Relaxed crystal structures

CsCuSe (Cmce), relaxed in r2SCAN+rVV10:
{"group": "Cmce", "cell": {"a": 10.667, "b": 8.115, "c": 8.122}, "sites": [["Cs", "8d", 0.3098, 0, 0], ["Cu", "8f", 0, 0.1425, 0.1435], ["Se", "8f", 0, 0.1554, 0.8456]]}

KCuSe (R-3c), relaxed in r2SCAN+rVV10:
{"group": "R-3c", "cell": {"a": 14.072, "c": 8.918}, "sites": [["K", "18e", 0.5704, 0, 0.25], ["Cu", "18e", 0.1012, 0, 0.25], ["Se", "18e", 0.8123, 0, 0.25]]}

KCuSe (Cmcm), relaxed in r2SCAN+rVV10:
{"group": "Cmcm", "cell": {"a": 6.525, "b": 8.043, "c": 6.099}, "sites": [["K", "4c", 0, 0.6322, 0.25], ["Cu", "4a", 0, 0, 0], ["Se", "4c", 0, 0.207, 0.25]]}

CsCuSe (R-3c), relaxed in r2SCAN+rVV10:
{"group": "R-3c", "cell": {"a": 14.802, "c": 9.974}, "sites": [["Cs", "18e", 0.5763, 0, 0.25], ["Cu", "18e", 0.0966, 0, 0.25], ["Se", "18e", 0.8217, 0, 0.25]]}

KCuSe (P21/c), relaxed in r2SCAN+rVV10:
{"group": "P2_1/c", "cell": {"a": 6.494, "b": 6.31, "c": 7.911, "beta": 115.97}, "sites": [["K", "4e", 0.3281, 0.6308, 0.1541], ["Cu", "4e", 0.0601, 0.0975, 0.1565], ["Se", "4e", 0.2106, 0.1857, 0.9277]]}

YCuSe2 (P21/c), relaxed in r2SCAN+rVV10:
{"group": "P2_1/c", "cell": {"a": 6.575, "b": 7.266, "c": 7.017, "beta": 96.29}, "sites": [["Y", "4e", 0.3045, 0.0439, 0.1994], ["Cu", "4e", 0.0755, 0.6556, 0.0477], ["Se", "4e", 0.0978, 0.3874, 0.2819], ["Se", "4e", 0.5729, 0.2755, -0.0029]]}

LuCuSe2 (P21/c), relaxed in r2SCAN+rVV10:
{"group": "P2_1/c", "cell": {"a": 6.501, "b": 7.153, "c": 6.923, "beta": 95.85}, "sites": [["Lu", "4e", 0.3021, 0.0414, 0.1999], ["Cu", "4e", 0.0809, 0.6541, 0.0468], ["Se", "4e", 0.0989, 0.3868, 0.2844], ["Se", "4e", 0.5652, 0.2749, -0.0037]]}

BaCu2Se2 (I4/mcm), relaxed in r2SCAN+rVV10:
{"group": "I4/mcm", "cell": {"a": 7.815, "c": 7.971}, "sites": [["Ba", "4a", 0, 0, 0.25], ["Cu", "8h", 0.3891, 0.8891, 0], ["Se", "8h", 0.1819, 0.6819, 0]]}
